Relaxed structures from a DFT study of NH on Se's site in free-standing monolayer InSe

They can include metastable forms and reference structures, such as a clean host or a free molecule. Learned potentials proposed many of the starting structures, and made any amorphous part.

A slab (HIn72NSe71, charge +1, net moment 1 μB), relaxed in HSE06:
145
Lattice="24.2335 0 0 -12.1167 20.9868 0 0 0 21" pbc="T T F"
Se -0.017 2.314 7.573
Se 4.042 2.306 7.725
Se 20.181 2.322 7.739
Se -2.048 5.821 7.721
Se -10.102 19.802 7.736
Se 10.082 19.804 7.732
Se 8.088 2.316 7.783
Se 12.115 2.328 7.809
Se 16.152 2.327 7.794
Se 1.987 5.819 7.834
Se 10.115 5.818 7.799
Se 14.136 5.822 7.811
Se 18.162 5.823 7.786
Se -4.054 9.317 7.797
Se -0.026 9.348 7.751
Se 8.095 9.331 7.804
Se 12.121 9.32 7.818
Se 16.15 9.32 7.812
Se -6.069 12.816 7.808
Se -2.032 12.831 7.789
Se 2.012 12.843 7.78
Se 6.063 12.84 7.792
Se 10.098 12.824 7.81
Se 14.133 12.817 7.811
Se -8.086 16.312 7.794
Se -4.044 16.315 7.79
Se -0.007 16.322 7.793
Se 4.032 16.317 7.792
Se 8.078 16.321 7.793
Se 12.112 16.311 7.785
Se -6.049 19.802 7.76
Se -2.018 19.811 7.789
Se 2.011 19.815 7.788
Se 6.039 19.807 7.759
Se 6.086 5.808 7.885
Se 4.038 9.353 7.896
In -0.014 0.027 8.929
In 1.961 3.394 8.928
In -1.988 3.46 8.932
In 6.049 3.408 9.032
In 18.184 3.486 9.031
In -0.086 7.022 8.991
In 4.026 6.978 8.973
In 20.185 6.975 9.03
In -2.048 10.504 9.037
In 1.947 10.537 9.036
In -0.018 13.999 9.046
In 4.034 13.997 9.049
In -6.064 17.479 9.038
In -2.029 17.482 9.048
In 2.013 17.488 9.047
In 6.054 17.491 9.036
In 10.102 17.498 9.029
In 14.126 17.49 9.03
In -8.083 20.952 8.991
In -4.041 20.96 9.036
In 4.036 20.976 9.037
In 8.067 20.974 8.991
In 10.098 3.484 9.061
In 14.141 3.488 9.062
In 8.145 7.013 9.061
In 12.131 6.989 9.07
In 16.156 6.989 9.062
In 6.115 10.539 9.06
In 10.121 10.503 9.07
In 14.141 10.492 9.072
In 18.166 10.488 9.064
In -4.053 13.991 9.053
In 8.087 14.004 9.059
In 12.121 13.994 9.061
In 16.15 13.989 9.063
In -0.002 20.975 9.051
In -0.02 0.197 11.73
In 1.811 3.307 11.722
In -1.836 3.366 11.731
In 5.999 3.408 11.828
In 18.233 3.483 11.831
In 20.214 6.933 11.833
In -0.083 7.008 11.785
In -2.046 10.494 11.838
In 1.946 10.525 11.832
In -0.017 13.996 11.848
In 4.035 13.997 11.849
In -6.073 17.487 11.838
In -2.032 17.484 11.848
In 2.016 17.49 11.847
In 6.061 17.498 11.836
In 10.124 17.54 11.831
In 14.104 17.532 11.831
In -8.096 20.96 11.791
In -4.052 20.964 11.837
In 4.046 20.979 11.836
In 8.077 20.98 11.79
In 10.083 3.481 11.861
In 14.155 3.485 11.862
In 4.001 6.935 11.875
In 8.135 7.007 11.857
In 12.132 6.986 11.872
In 16.167 6.982 11.863
In 6.108 10.53 11.856
In 10.118 10.505 11.871
In 14.144 10.493 11.873
In 18.176 10.477 11.864
In -4.054 13.991 11.853
In 8.092 14.018 11.861
In 12.121 14.006 11.862
In 16.145 14.002 11.864
In -0.003 20.976 11.85
N -0.016 2.307 12.406
Se 1.934 5.709 12.914
Se 3.903 2.316 13.032
Se 20.316 2.326 13.022
Se -1.979 5.7 13.036
Se 6.055 5.792 12.998
Se 4.015 9.309 12.975
Se -10.176 19.915 13.022
Se 10.153 19.915 13.027
Se 8.036 2.314 13.097
Se 12.114 2.324 13.103
Se 16.201 2.324 13.088
Se 10.102 5.812 13.128
Se 14.147 5.816 13.12
Se 18.196 5.803 13.102
Se -4.026 9.275 13.087
Se -0.023 9.301 13.089
Se 8.083 9.324 13.121
Se 12.12 9.32 13.125
Se 16.16 9.313 13.121
Se -6.065 12.818 13.109
Se -2.029 12.816 13.102
Se 2.011 12.826 13.106
Se 6.06 12.841 13.116
Se 10.098 12.836 13.119
Se 14.131 12.83 13.12
Se -4.056 16.325 13.102
Se -0.006 16.322 13.101
Se 4.043 16.325 13.096
Se 12.112 16.348 13.102
Se -8.109 16.357 13.09
Se 8.1 16.364 13.088
Se -6.09 19.827 13.084
Se -2.033 19.818 13.1
Se 2.024 19.82 13.1
Se 6.077 19.829 13.085
H -0.016 2.304 13.427

A slab (HIn72NSe71), relaxed in HSE06:
145
Lattice="24.2335 0 0 -12.1167 20.9868 0 0 0 21" pbc="T T F"
Se 0 2.332 7.58
Se 4.046 2.331 7.734
Se 20.188 2.331 7.735
Se -2.022 5.836 7.735
Se 2.022 5.837 7.734
Se -10.093 19.815 7.734
Se 10.093 19.816 7.734
Se 8.078 2.336 7.794
Se 12.117 2.337 7.806
Se 16.156 2.336 7.795
Se 6.063 5.832 7.784
Se 10.099 5.831 7.811
Se 14.135 5.831 7.812
Se 18.171 5.832 7.786
Se -4.042 9.325 7.795
Se 0 9.341 7.759
Se 4.042 9.325 7.794
Se 8.08 9.327 7.81
Se 12.117 9.327 7.818
Se 16.154 9.327 7.812
Se -6.062 12.823 7.806
Se -2.021 12.828 7.79
Se 2.021 12.828 7.789
Se 6.063 12.823 7.805
Se 10.098 12.823 7.811
Se 14.135 12.823 7.811
Se -8.081 16.321 7.794
Se -4.037 16.32 7.789
Se 0 16.323 7.793
Se 4.037 16.32 7.79
Se 8.081 16.322 7.794
Se 12.117 16.318 7.784
Se -6.046 19.814 7.759
Se -2.016 19.821 7.789
Se 2.016 19.821 7.79
Se 6.046 19.814 7.759
In 0 0.052 8.929
In -1.975 3.472 8.93
In 1.975 3.472 8.928
In 4.04 -0.001 8.989
In 12.117 -0.001 9.049
In 20.193 -0.001 8.989
In 6.04 3.495 9.027
In 18.194 3.495 9.028
In -4.027 6.981 9.028
In 0 6.997 8.989
In 4.027 6.981 9.027
In -2.015 10.492 9.034
In 2.015 10.492 9.034
In -4.038 13.992 9.049
In 0 13.99 9.044
In 4.038 13.991 9.048
In -10.104 17.506 9.027
In -6.057 17.494 9.034
In -2.02 17.489 9.044
In 2.02 17.489 9.044
In 6.057 17.494 9.034
In 10.104 17.506 9.027
In -4.042 20.984 9.033
In 4.043 20.984 9.034
In 10.093 3.497 9.059
In 14.141 3.497 9.059
In 8.073 6.992 9.057
In 12.117 6.994 9.069
In 16.161 6.993 9.059
In -6.055 10.49 9.059
In 6.055 10.49 9.058
In 10.096 10.494 9.068
In 14.138 10.494 9.069
In -8.079 13.996 9.059
In 8.079 13.996 9.058
In 12.117 13.997 9.057
In 0 0.229 11.727
In -1.821 3.384 11.728
In 1.821 3.384 11.726
In 4.029 0.006 11.787
In 8.064 0 11.833
In 12.117 0 11.847
In 16.169 0 11.834
In 20.204 0.006 11.788
In 5.991 3.492 11.827
In 18.243 3.492 11.828
In -4 6.94 11.828
In 4 6.94 11.827
In 0 6.984 11.787
In -2.013 10.481 11.833
In 2.013 10.481 11.833
In -4.039 13.991 11.847
In 0 13.987 11.844
In 4.039 13.991 11.847
In -6.065 17.501 11.833
In -2.023 17.491 11.844
In 2.023 17.491 11.844
In 6.066 17.501 11.833
In -10.126 17.55 11.827
In 10.127 17.55 11.827
In 10.079 3.494 11.858
In 14.155 3.494 11.859
In 8.062 6.987 11.857
In 12.117 6.991 11.868
In 16.171 6.987 11.858
In -6.046 10.479 11.859
In 6.046 10.479 11.858
In 10.094 10.495 11.868
In 14.14 10.496 11.868
In -8.084 14.009 11.858
In 8.084 14.009 11.858
In 12.117 14.009 11.857
N 0 2.332 12.399
Se 3.911 2.337 13.018
Se 20.323 2.337 13.02
Se -1.96 5.717 13.02
Se 1.96 5.716 13.019
Se -10.166 19.929 13.018
Se 10.166 19.929 13.018
Se 8.027 2.334 13.081
Se 12.117 2.332 13.101
Se 16.206 2.334 13.082
Se 6.03 5.813 13.094
Se 10.087 5.825 13.113
Se 14.147 5.826 13.113
Se 18.203 5.813 13.096
Se -4.015 9.283 13.082
Se 0 9.297 13.079
Se 4.016 9.283 13.081
Se 8.069 9.32 13.112
Se 12.117 9.327 13.119
Se 16.164 9.32 13.113
Se -6.059 12.825 13.101
Se -2.019 12.814 13.093
Se 2.02 12.813 13.093
Se 6.059 12.825 13.101
Se 10.099 12.836 13.112
Se 14.134 12.837 13.113
Se -4.049 16.329 13.093
Se 0 16.323 13.094
Se 4.049 16.329 13.093
Se -8.104 16.366 13.081
Se 8.105 16.366 13.081
Se 12.117 16.356 13.094
Se -6.085 19.836 13.079
Se -2.03 19.827 13.093
Se 2.03 19.827 13.094
Se 6.085 19.836 13.079
H 0 2.332 13.42

A slab (HIn72NSe71, charge +2), relaxed in HSE06:
145
Lattice="24.2335 0 0 -12.1167 20.9868 0 0 0 21" pbc="T T F"
Se -0.019 2.316 7.564
Se 4.039 2.301 7.737
Se 20.186 2.327 7.744
Se -2.048 5.819 7.712
Se -10.099 19.809 7.731
Se -6.044 19.805 7.744
Se 8.094 2.311 7.784
Se 12.116 2.324 7.791
Se 16.149 2.329 7.801
Se 1.983 5.808 7.834
Se 10.12 5.812 7.8
Se 14.133 5.821 7.799
Se 18.166 5.826 7.787
Se -4.048 9.314 7.782
Se -0.028 9.342 7.765
Se 8.098 9.332 7.828
Se 12.119 9.316 7.797
Se 16.15 9.317 7.813
Se -6.061 12.813 7.819
Se -2.024 12.826 7.773
Se 2.011 12.848 7.779
Se 6.06 12.844 7.796
Se 10.094 12.82 7.789
Se 14.13 12.812 7.818
Se -8.082 16.316 7.814
Se -4.035 16.315 7.794
Se -0.004 16.32 7.781
Se 4.029 16.318 7.773
Se 8.072 16.315 7.784
Se 12.111 16.309 7.799
Se -2.016 19.812 7.778
Se 2.006 19.811 7.787
Se 6.038 19.803 7.771
Se 10.088 19.808 7.753
Se 6.08 5.805 7.902
Se 4.033 9.346 7.91
In -0.002 0.041 8.928
In 1.954 3.39 8.929
In -1.981 3.466 8.933
In 6.055 3.401 9.027
In 18.183 3.49 9.024
In -0.085 7.007 8.99
In 4.012 6.969 9
In 20.193 6.978 9.026
In -2.054 10.507 9.034
In 1.945 10.542 9.029
In -4.033 13.987 9.045
In -0.022 14.002 9.041
In 4.03 14.009 9.045
In -6.049 17.493 9.03
In -2.015 17.487 9.04
In 2.013 17.482 9.04
In 6.047 17.478 9.03
In 10.088 17.491 9.023
In 14.124 17.502 9.023
In -8.072 20.944 8.99
In -4.037 20.954 9.032
In -0.007 20.978 9.044
In 4.026 20.974 9.03
In 8.063 20.981 8.987
In 10.108 3.475 9.056
In 14.129 3.49 9.054
In 8.147 7 9.053
In 12.135 6.993 9.064
In 16.152 6.981 9.053
In 6.104 10.541 9.052
In 10.137 10.51 9.065
In 14.133 10.478 9.063
In 18.176 10.474 9.054
In 8.093 14 9.055
In 12.108 13.981 9.053
In 16.151 13.982 9.053
In -0.008 0.207 11.732
In 1.808 3.31 11.734
In -1.832 3.375 11.733
In 20.189 -0.001 11.79
In 6.006 3.4 11.834
In 18.231 3.488 11.827
In 20.22 6.936 11.829
In -0.084 6.996 11.791
In -2.052 10.497 11.832
In 1.944 10.533 11.836
In -4.034 13.987 11.848
In -0.022 13.999 11.842
In 4.031 14.009 11.845
In -6.057 17.5 11.834
In -2.018 17.489 11.843
In 2.015 17.484 11.842
In 6.053 17.485 11.831
In 10.11 17.532 11.827
In 14.101 17.544 11.83
In -8.085 20.952 11.787
In -4.047 20.957 11.832
In -0.007 20.979 11.845
In 4.035 20.977 11.832
In 10.095 3.473 11.857
In 14.143 3.488 11.856
In 3.988 6.928 11.853
In 8.138 6.994 11.86
In 12.136 6.99 11.865
In 16.162 6.974 11.856
In 6.096 10.532 11.86
In 10.136 10.512 11.864
In 14.136 10.479 11.866
In 18.185 10.463 11.858
In 8.097 14.013 11.855
In 12.108 13.993 11.856
In 16.147 13.994 11.859
N -0.018 2.31 12.415
Se 1.929 5.703 12.924
Se 3.907 2.308 13.022
Se 20.313 2.331 13.011
Se -1.985 5.7 13.044
Se 6.052 5.789 12.981
Se 4.01 9.307 12.962
Se -10.171 19.919 13.021
Se 10.155 19.914 13.002
Se 8.046 2.308 13.09
Se 12.116 2.32 13.109
Se 16.196 2.326 13.069
Se 10.111 5.806 13.118
Se 14.144 5.815 13.117
Se 18.196 5.807 13.09
Se -4.022 9.273 13.091
Se -0.027 9.301 13.074
Se 8.089 9.326 13.09
Se 12.119 9.316 13.131
Se 16.16 9.309 13.104
Se -6.058 12.814 13.083
Se -2.022 12.812 13.107
Se 2.01 12.834 13.099
Se 6.057 12.847 13.104
Se 10.095 12.833 13.127
Se 14.129 12.823 13.099
Se -4.047 16.324 13.085
Se -0.004 16.32 13.101
Se 4.04 16.327 13.104
Se 12.11 16.344 13.077
Se -8.105 16.359 13.059
Se 8.094 16.357 13.086
Se -6.084 19.829 13.092
Se -2.03 19.818 13.1
Se 2.019 19.817 13.09
Se 6.073 19.824 13.064
H -0.023 2.306 13.436

A slab (HIn72NSe71, charge -1, net moment 1 μB), relaxed in r2SCAN+rVV10:
145
Lattice="24.0428 0 0 -12.0214 20.8217 0 0 0 21" pbc="T T F"
Se 0.008 2.321 7.571
Se 4.017 2.318 7.703
Se 20.034 2.316 7.702
Se -2.002 5.793 7.708
Se 2.01 5.793 7.707
Se 0.004 9.265 7.731
Se -2.003 12.724 7.747
Se 2.009 12.724 7.748
Se -4.005 16.192 7.742
Se 0.002 16.194 7.743
Se 4.01 16.191 7.742
Se 12.024 16.193 7.744
Se -10.011 19.663 7.701
Se -5.999 19.664 7.722
Se -1.999 19.669 7.743
Se 2.003 19.669 7.742
Se 6.003 19.662 7.718
Se 10.017 19.665 7.698
Se 8.015 2.324 7.76
Se 12.024 2.323 7.765
Se 16.035 2.322 7.755
Se 6.014 5.787 7.76
Se 10.019 5.788 7.775
Se 14.027 5.788 7.773
Se 18.033 5.788 7.753
Se -4.007 9.25 7.76
Se 4.014 9.25 7.765
Se 8.017 9.253 7.775
Se 12.023 9.254 7.779
Se 16.03 9.254 7.772
Se -6.013 12.721 7.764
Se 6.018 12.721 7.766
Se 10.021 12.722 7.769
Se 14.026 12.723 7.768
Se -8.017 16.195 7.751
Se 8.023 16.196 7.752
In 0.004 0.053 8.929
In -1.956 3.449 8.934
In 1.973 3.453 8.94
In 4.009 0.004 8.977
In 8.014 0 9.015
In 12.024 0.001 9.023
In 16.035 -0.001 9.011
In 20.038 0.002 8.974
In 5.994 3.467 9.024
In 10.017 3.471 9.045
In 14.034 3.47 9.042
In 18.057 3.468 9.017
In -3.991 6.926 9.022
In 0.004 6.94 8.986
In 3.996 6.928 9.028
In 8.011 6.938 9.048
In 16.037 6.938 9.044
In -6.004 10.407 9.043
In -1.997 10.409 9.021
In 2.003 10.41 9.023
In 6.011 10.409 9.048
In 14.029 10.413 9.049
In -8.014 13.888 9.037
In -4.004 13.883 9.025
In 0.003 13.881 9.02
In 4.009 13.883 9.026
In 8.019 13.889 9.039
In 12.024 13.889 9.037
In -10.022 17.372 9.012
In -6.008 17.358 9.011
In -2.002 17.354 9.016
In 2.007 17.353 9.015
In 6.013 17.358 9.01
In 10.028 17.375 9.01
In 12.024 6.94 9.053
In 10.018 10.412 9.051
In 0.002 0.221 11.717
In -1.812 3.363 11.721
In 1.816 3.363 11.726
In 4 0.007 11.764
In 8.005 0.002 11.802
In 12.023 0.001 11.81
In 16.042 0.002 11.799
In 20.047 0.005 11.761
In 5.946 3.462 11.813
In 10.003 3.467 11.833
In 14.045 3.466 11.83
In 18.099 3.463 11.806
In -3.968 6.891 11.811
In 0.003 6.931 11.772
In 3.968 6.888 11.816
In 8.002 6.934 11.835
In 12.023 6.938 11.84
In 16.045 6.934 11.831
In -5.996 10.4 11.831
In -1.997 10.402 11.808
In 2.001 10.402 11.81
In 6 10.4 11.836
In 10.016 10.415 11.839
In 14.031 10.415 11.837
In -8.017 13.9 11.825
In -4.006 13.882 11.811
In 0.002 13.879 11.808
In 4.01 13.882 11.813
In 8.021 13.901 11.827
In 12.023 13.899 11.824
In -10.041 17.411 11.801
In -6.016 17.361 11.798
In -2.005 17.354 11.804
In 2.009 17.354 11.803
In 6.02 17.362 11.797
In 10.046 17.413 11.799
N 0.005 2.316 12.404
Se 3.888 2.315 13.03
Se 20.158 2.315 13.024
Se -1.945 5.679 13.029
Se 1.948 5.678 13.035
Se -10.078 19.766 13.021
Se 10.083 19.768 13.021
Se 7.972 2.312 13.08
Se 12.025 2.311 13.092
Se 16.076 2.312 13.077
Se 5.988 5.769 13.096
Se 10.012 5.781 13.109
Se 14.036 5.78 13.105
Se 18.058 5.769 13.093
Se -3.984 9.218 13.083
Se 0.001 9.23 13.078
Se 3.987 9.217 13.085
Se 8.01 9.251 13.109
Se 12.024 9.257 13.111
Se 16.038 9.251 13.106
Se -6.008 12.728 13.091
Se -2.002 12.719 13.083
Se 2.005 12.719 13.084
Se 6.012 12.73 13.094
Se 10.021 12.738 13.102
Se 14.026 12.737 13.101
Se -8.035 16.235 13.074
Se -4.013 16.202 13.078
Se 0.002 16.197 13.077
Se 4.017 16.203 13.078
Se 8.04 16.237 13.073
Se 12.023 16.225 13.085
Se -6.031 19.677 13.069
Se -2.009 19.669 13.079
Se 2.014 19.669 13.077
Se 6.035 19.678 13.068
H 0.008 2.318 13.429

A slab (HIn72NSe71, charge -1, net moment 1 μB), relaxed in r2SCAN+rVV10:
145
Lattice="24.0428 0 0 -12.0214 20.8217 0 0 0 21" pbc="T T F"
Se 0.005 2.316 7.57
Se 4.02 2.312 7.725
Se 20.032 2.313 7.704
Se -1.999 5.79 7.699
Se 2.011 5.795 7.721
Se 18.035 5.786 7.75
Se 0.003 9.264 7.736
Se -10.01 19.664 7.699
Se -6.001 19.662 7.74
Se 5.997 19.657 7.726
Se 10.014 19.661 7.703
Se 8.015 2.318 7.774
Se 12.021 2.318 7.78
Se 16.03 2.316 7.76
Se 6.018 5.787 7.758
Se 10.018 5.784 7.784
Se 14.025 5.783 7.771
Se -4.005 9.248 7.76
Se 4.012 9.25 7.772
Se 8.015 9.251 7.782
Se 12.021 9.252 7.775
Se 16.029 9.254 7.762
Se -6.011 12.723 7.764
Se -2.003 12.728 7.756
Se 2.006 12.725 7.764
Se 6.014 12.721 7.777
Se 10.019 12.723 7.769
Se 14.026 12.723 7.762
Se -8.017 16.198 7.762
Se -4.003 16.193 7.758
Se 0 16.195 7.766
Se 4.005 16.19 7.763
Se 8.018 16.194 7.757
Se 12.026 16.194 7.754
Se -2.002 19.666 7.768
Se 1.998 19.665 7.764
In 0.003 0.047 8.928
In -1.959 3.448 8.931
In 1.965 3.448 8.943
In 8.01 -0.001 9.037
In 12.021 0 9.047
In 20.033 -0.001 8.978
In 5.998 3.473 9.032
In 14.032 3.469 9.048
In 18.052 3.466 9.016
In -3.986 6.922 9.017
In -0.002 6.94 8.992
In 4.003 6.926 9.031
In 16.037 6.938 9.034
In -6.007 10.406 9.035
In -1.998 10.41 9.024
In 2.001 10.408 9.033
In 14.029 10.412 9.04
In -8.016 13.885 9.035
In -4.006 13.881 9.034
In 0 13.879 9.038
In 4.008 13.88 9.044
In 8.018 13.886 9.045
In 12.024 13.885 9.036
In -10.023 17.378 9.02
In -6.008 17.356 9.026
In -2.004 17.351 9.04
In 2.005 17.351 9.041
In 6.012 17.356 9.024
In 10.023 17.369 9.016
In -8.019 20.817 8.995
In 4.012 20.819 9.025
In 10.015 3.469 9.059
In 8.009 6.936 9.055
In 12.024 6.939 9.053
In 6.009 10.408 9.055
In 10.019 10.412 9.05
In 0.001 0.219 11.716
In -1.812 3.361 11.719
In 1.813 3.361 11.728
In 3.995 0.002 11.781
In 8.002 0.002 11.824
In 12.022 0.001 11.833
In 16.042 0.001 11.813
In 20.042 0.004 11.765
In 5.952 3.47 11.821
In 10.002 3.465 11.846
In 14.045 3.465 11.836
In 18.096 3.462 11.804
In -3.96 6.885 11.806
In -0.002 6.929 11.778
In 3.978 6.889 11.82
In 8.001 6.933 11.842
In 12.025 6.937 11.84
In 16.045 6.934 11.821
In -5.998 10.398 11.823
In -1.997 10.402 11.81
In 2 10.399 11.82
In 5.999 10.399 11.843
In 10.018 10.416 11.838
In 14.031 10.414 11.828
In -8.019 13.897 11.823
In -4.006 13.881 11.82
In 0.001 13.877 11.826
In 4.009 13.88 11.83
In 8.021 13.9 11.833
In 12.025 13.898 11.822
In -10.033 17.424 11.808
In -6.013 17.36 11.812
In -2.005 17.353 11.828
In 2.009 17.353 11.828
In 6.021 17.362 11.811
In 10.045 17.411 11.803
N -0.001 2.312 12.406
Se 3.889 2.319 13.03
Se 20.156 2.316 13.02
Se -1.947 5.674 13.034
Se 1.949 5.678 13.031
Se -10.087 19.771 13.038
Se 10.081 19.768 13.02
Se 7.97 2.316 13.096
Se 12.026 2.315 13.107
Se 16.077 2.314 13.084
Se 5.991 5.772 13.112
Se 10.014 5.783 13.113
Se 14.04 5.782 13.105
Se 18.059 5.77 13.083
Se -3.986 9.213 13.074
Se -0.002 9.227 13.084
Se 3.988 9.215 13.093
Se 16.037 9.249 13.098
Se 8.012 9.251 13.112
Se 12.026 9.257 13.107
Se -6.012 12.723 13.09
Se -2.005 12.715 13.094
Se 2.005 12.714 13.099
Se 6.015 12.727 13.104
Se 10.024 12.737 13.104
Se 14.025 12.733 13.099
Se -8.036 16.231 13.078
Se -4.014 16.197 13.096
Se 0.003 16.194 13.1
Se 4.021 16.201 13.096
Se 8.041 16.234 13.082
Se 12.027 16.226 13.079
Se -6.036 19.675 13.087
Se -2.012 19.669 13.102
Se 2.015 19.671 13.097
Se 6.035 19.678 13.081
H -0.001 2.309 13.43

A slab (HIn72NSe71, charge -2), relaxed in r2SCAN+rVV10:
145
Lattice="24.0428 0 0 -12.0214 20.8217 0 0 0 21" pbc="T T F"
Se 4.047 2.307 7.765
Se 20.002 2.308 7.765
Se -2.008 5.828 7.765
Se 2.014 5.828 7.765
Se -9.985 19.645 7.766
Se 9.992 19.647 7.762
Se 0.004 2.32 7.878
Se 8.026 2.324 7.877
Se 12.024 2.324 7.889
Se 16.023 2.325 7.875
Se 6.015 5.791 7.88
Se 10.023 5.792 7.891
Se 14.026 5.792 7.891
Se 18.034 5.791 7.878
Se -4.013 9.265 7.876
Se 0.003 9.276 7.853
Se 4.019 9.266 7.877
Se 8.02 9.261 7.892
Se 12.024 9.26 7.9
Se 16.028 9.261 7.891
Se -6.012 12.729 7.89
Se -2.003 12.737 7.869
Se 2.008 12.736 7.869
Se 6.017 12.729 7.889
Se 10.022 12.727 7.892
Se 14.026 12.729 7.893
Se -8.012 16.191 7.877
Se -4 16.196 7.87
Se 0.003 16.201 7.875
Se 4.006 16.195 7.869
Se 8.019 16.19 7.879
Se 12.02 16.201 7.888
Se -5.995 19.663 7.853
Se -1.995 19.669 7.869
Se 2 19.669 7.868
Se 5.999 19.663 7.851
In 3.996 0.016 9.074
In 8.019 0.004 9.138
In 16.028 0.005 9.137
In 20.053 0.015 9.069
In 2.074 3.516 9.058
In 5.992 3.459 9.128
In 18.056 3.46 9.127
In 21.976 3.516 9.058
In -3.978 6.937 9.127
In 0.003 6.93 9.073
In 3.984 6.937 9.128
In -2 10.42 9.138
In 2.006 10.419 9.138
In 0.003 13.886 9.149
In -10.009 17.386 9.13
In -6.005 17.357 9.139
In -2.002 17.358 9.149
In 2.007 17.358 9.148
In 6.01 17.357 9.136
In 10.013 17.391 9.128
In 12.025 20.752 9.058
In 12.024 0.005 9.153
In 10.02 3.478 9.167
In 14.029 3.478 9.166
In 8.013 6.944 9.162
In 12.024 6.945 9.173
In 16.035 6.945 9.161
In -6.009 10.415 9.167
In 6.014 10.415 9.167
In 10.019 10.417 9.174
In 14.029 10.417 9.173
In -8.013 13.888 9.168
In -4.003 13.888 9.153
In 4.008 13.887 9.154
In 8.018 13.885 9.168
In 12.024 13.889 9.165
H 0.003 2.319 10.939
In 3.989 0.02 11.873
In 8.011 0.009 11.927
In 12.024 0.007 11.944
In 16.037 0.01 11.926
In 20.06 0.018 11.868
In 0.004 0.1 11.863
In -1.918 3.43 11.862
In 1.926 3.429 11.863
In 5.953 3.456 11.925
In 18.095 3.456 11.923
In -3.956 6.904 11.924
In 0.003 6.922 11.872
In 3.962 6.905 11.925
In -2 10.409 11.926
In 2.006 10.409 11.927
In -4.004 13.887 11.944
In 0.003 13.883 11.94
In 4.01 13.887 11.944
In -10.024 17.42 11.927
In -6.013 17.361 11.927
In -2.003 17.359 11.94
In 2.01 17.359 11.939
In 6.017 17.362 11.925
In 10.039 17.417 11.925
N 0.003 2.32 11.97
In 10.007 3.473 11.958
In 14.042 3.472 11.957
In 8.006 6.939 11.952
In 12.024 6.942 11.964
In 16.044 6.939 11.95
In -5.997 10.406 11.957
In 6.004 10.406 11.958
In 10.018 10.417 11.965
In 14.031 10.417 11.964
In -8.014 13.901 11.958
In 8.022 13.9 11.959
In 12.025 13.899 11.954
Se 3.919 2.306 13.19
Se 7.978 2.32 13.205
Se 12.025 2.317 13.224
Se 16.071 2.319 13.204
Se 20.13 2.304 13.185
Se -1.943 5.717 13.188
Se 1.949 5.718 13.188
Se 5.983 5.772 13.196
Se 10.012 5.787 13.233
Se 14.038 5.787 13.232
Se 18.066 5.771 13.195
Se -3.984 9.225 13.204
Se 0.003 9.225 13.177
Se 3.991 9.227 13.205
Se 8.01 9.253 13.233
Se 12.025 9.26 13.238
Se 16.039 9.252 13.232
Se -6.006 12.731 13.224
Se -2 12.72 13.214
Se 2.006 12.721 13.214
Se 6.013 12.732 13.223
Se 10.023 12.739 13.234
Se 14.027 12.74 13.233
Se -8.03 16.234 13.207
Se -4.012 16.206 13.213
Se 0.004 16.201 13.212
Se 4.019 16.207 13.213
Se 8.039 16.238 13.201
Se 12.027 16.235 13.198
Se -6.038 19.688 13.177
Se -2.009 19.675 13.214
Se 2.016 19.675 13.213
Se 6.045 19.689 13.174
Se -10.049 19.757 13.189
Se 10.053 19.754 13.185
